Relaxed crystal structures

TiMn2GaC2 (P63/mmc), relaxed in r2SCAN:
{"group": "P6_3/mmc", "cell": {"a": 2.962, "c": 17.343}, "sites": [["Ti", "2a", 0, 0, 0], ["Ga", "2b", 0, 0, 0.25], ["Mn", "4f", "1/3", "2/3", 0.1317], ["C", "4f", "1/3", "2/3", 0.5761]]}

TiCr2GaC2 (P63/mmc), relaxed in r2SCAN:
{"group": "P6_3/mmc", "cell": {"a": 3.004, "c": 17.422}, "sites": [["Ti", "2a", 0, 0, 0], ["Ga", "2b", 0, 0, 0.25], ["Cr", "4f", "1/3", "2/3", 0.1306], ["C", "4f", "1/3", "2/3", 0.5758]]}

TiCr2GaC2 (P63/mmc), no spin, relaxed in r2SCAN:
{"group": "P6_3/mmc", "cell": {"a": 2.906, "c": 17.486}, "sites": [["Ti", "2a", 0, 0, 0], ["Ga", "2b", 0, 0, 0.25], ["Cr", "4f", "1/3", "2/3", 0.1336], ["C", "4f", "1/3", "2/3", 0.5761]]}

Sc2TiCoC3 (P4/mmm), relaxed in PBEsol:
{"group": "P4/mmm", "cell": {"a": 3.196, "c": 7.973}, "sites": [["Co", "1a", 0, 0, 0], ["Ti", "1b", 0, 0, 0.5], ["Sc", "2h", 0.5, 0.5, 0.2228], ["C", "2g", 0, 0, 0.2283], ["C", "1d", 0.5, 0.5, 0.5]]}

Ti5Co2GaC5 (P4/mmm), relaxed in r2SCAN:
{"group": "P4/mmm", "cell": {"a": 3.043, "c": 14.932}, "sites": [["Ga", "1c", 0.5, 0.5, 0], ["Co", "2g", 0, 0, 0.0861], ["C", "2g", 0, 0, 0.2114], ["Ti", "2h", 0.5, 0.5, 0.2139], ["Ti", "2g", 0, 0, 0.356], ["C", "2h", 0.5, 0.5, 0.3543], ["C", "1b", 0, 0, 0.5], ["Ti", "1d", 0.5, 0.5, 0.5]]}

Ti5Co2ZnC5 (P4/mmm), relaxed in r2SCAN:
{"group": "P4/mmm", "cell": {"a": 3.057, "c": 14.828}, "sites": [["Zn", "1c", 0.5, 0.5, 0], ["Co", "2g", 0, 0, 0.0828], ["C", "2g", 0, 0, 0.2093], ["Ti", "2h", 0.5, 0.5, 0.2129], ["Ti", "2g", 0, 0, 0.3558], ["C", "2h", 0.5, 0.5, 0.3533], ["C", "1b", 0, 0, 0.5], ["Ti", "1d", 0.5, 0.5, 0.5]]}

Ti8Co2ZnC8 (I4/mmm), relaxed in r2SCAN:
{"group": "I4/mmm", "cell": {"a": 3.059, "c": 42.617}, "sites": [["Zn", "2b", 0, 0, 0.5], ["Co", "4e", 0, 0, 0.0287], ["C", "4e", 0, 0, 0.0728], ["Ti", "4e", 0, 0, 0.4261], ["Ti", "4e", 0, 0, 0.1237], ["C", "4e", 0, 0, 0.3772], ["C", "4e", 0, 0, 0.1738], ["Ti", "4e", 0, 0, 0.3259], ["Ti", "4e", 0, 0, 0.2247], ["C", "4e", 0, 0, 0.2754]]}

Ti5Fe2GaC5 (P4/mmm), relaxed in PBEsol:
{"group": "P4/mmm", "cell": {"a": 3.034, "c": 14.82}, "sites": [["Ga", "1c", 0.5, 0.5, 0], ["Fe", "2g", 0, 0, 0.0845], ["C", "2g", 0, 0, 0.2106], ["Ti", "2h", 0.5, 0.5, 0.2144], ["Ti", "2g", 0, 0, 0.3567], ["C", "2h", 0.5, 0.5, 0.3544], ["C", "1b", 0, 0, 0.5], ["Ti", "1d", 0.5, 0.5, 0.5]]}

Ti5Fe2GeC5 (P4/mmm), relaxed in PBEsol:
{"group": "P4/mmm", "cell": {"a": 3.033, "c": 14.75}, "sites": [["Ge", "1c", 0.5, 0.5, 0], ["Fe", "2g", 0, 0, 0.0824], ["C", "2g", 0, 0, 0.2098], ["Ti", "2h", 0.5, 0.5, 0.213], ["Ti", "2g", 0, 0, 0.3558], ["C", "2h", 0.5, 0.5, 0.3537], ["C", "1b", 0, 0, 0.5], ["Ti", "1d", 0.5, 0.5, 0.5]]}

Ti5Fe2C5Sb (P4/mmm), relaxed in PBEsol:
{"group": "P4/mmm", "cell": {"a": 3.059, "c": 15}, "sites": [["Sb", "1c", 0.5, 0.5, 0], ["Fe", "2g", 0, 0, 0.0917], ["C", "2g", 0, 0, 0.2158], ["Ti", "2h", 0.5, 0.5, 0.2194], ["Ti", "2g", 0, 0, 0.3585], ["C", "2h", 0.5, 0.5, 0.3568], ["C", "1b", 0, 0, 0.5], ["Ti", "1d", 0.5, 0.5, 0.5]]}

Ti6Fe4GeC6As (Pmm2), relaxed in r2SCAN:
{"group": "Pmm2", "cell": {"a": 4.371, "b": 10.511, "c": 4.362}, "sites": [["Ti", "1a", 0, 0, 0], ["Ti", "1c", 0.5, 0, 0.4984], ["Ti", "2g", 0, 0.198, 0.5004], ["Ti", "2h", 0.5, 0.1977, 0.9979], ["Fe", "2g", 0, 0.3844, 0.0199], ["Fe", "2h", 0.5, 0.3842, 0.4762], ["Ge", "1b", 0, 0.5, 0.5221], ["C", "1a", 0, 0, 0.4993], ["C", "1c", 0.5, 0, 0.9993], ["C", "2g", 0, 0.2036, 0.9994], ["C", "2h", 0.5, 0.2036, 0.4987], ["As", "1d", 0.5, 0.5, 0.9723]]}

Ti5Fe2GeC5 (P4/mmm), relaxed in r2SCAN:
{"group": "P4/mmm", "cell": {"a": 3.073, "c": 14.862}, "sites": [["Ge", "1c", 0.5, 0.5, 0], ["Fe", "2g", 0, 0, 0.0822], ["C", "2g", 0, 0, 0.2102], ["Ti", "2h", 0.5, 0.5, 0.2149], ["Ti", "2g", 0, 0, 0.3568], ["C", "2h", 0.5, 0.5, 0.3539], ["C", "1b", 0, 0, 0.5], ["Ti", "1d", 0.5, 0.5, 0.5]]}

Ti3Co2GeC3 (P4/mmm), relaxed in r2SCAN:
{"group": "P4/mmm", "cell": {"a": 3.026, "c": 10.602}, "sites": [["Ge", "1c", 0.5, 0.5, 0], ["Co", "2g", 0, 0, 0.1188], ["C", "2g", 0, 0, 0.2979], ["Ti", "2h", 0.5, 0.5, 0.3014], ["Ti", "1b", 0, 0, 0.5], ["C", "1d", 0.5, 0.5, 0.5]]}

TiTa2FeCoGeC3 (P4mm), relaxed in PBEsol:
{"group": "P4mm", "cell": {"a": 3.073, "c": 10.5}, "sites": [["Ge", "1b", 0.5, 0.5, 0], ["Fe", "1a", 0, 0, 0.118], ["Co", "1a", 0, 0, 0.8838], ["C", "1a", 0, 0, 0.2992], ["C", "1a", 0, 0, 0.7029], ["Ta", "1b", 0.5, 0.5, 0.2963], ["Ta", "1b", 0.5, 0.5, 0.7044], ["Ti", "1a", 0, 0, 0.5], ["C", "1b", 0.5, 0.5, 0.5011]]}

TiTa2Fe2GeC3 (P4/mmm), relaxed in r2SCAN:
{"group": "P4/mmm", "cell": {"a": 3.127, "c": 10.524}, "sites": [["Ge", "1c", 0.5, 0.5, 0], ["Fe", "2g", 0, 0, 0.1137], ["C", "2g", 0, 0, 0.2971], ["Ta", "2h", 0.5, 0.5, 0.2975], ["Ti", "1b", 0, 0, 0.5], ["C", "1d", 0.5, 0.5, 0.5]]}

TiTa2FeCoGeC3 (P4mm), relaxed in r2SCAN:
{"group": "P4mm", "cell": {"a": 3.099, "c": 10.619}, "sites": [["Ge", "1b", 0.5, 0.5, 0], ["Fe", "1a", 0, 0, 0.1186], ["Co", "1a", 0, 0, 0.8814], ["C", "1a", 0, 0, 0.2984], ["C", "1a", 0, 0, 0.7004], ["Ta", "1b", 0.5, 0.5, 0.2978], ["Ta", "1b", 0.5, 0.5, 0.7013], ["Ti", "1a", 0, 0, 0.4993], ["C", "1b", 0.5, 0.5, 0.5003]]}
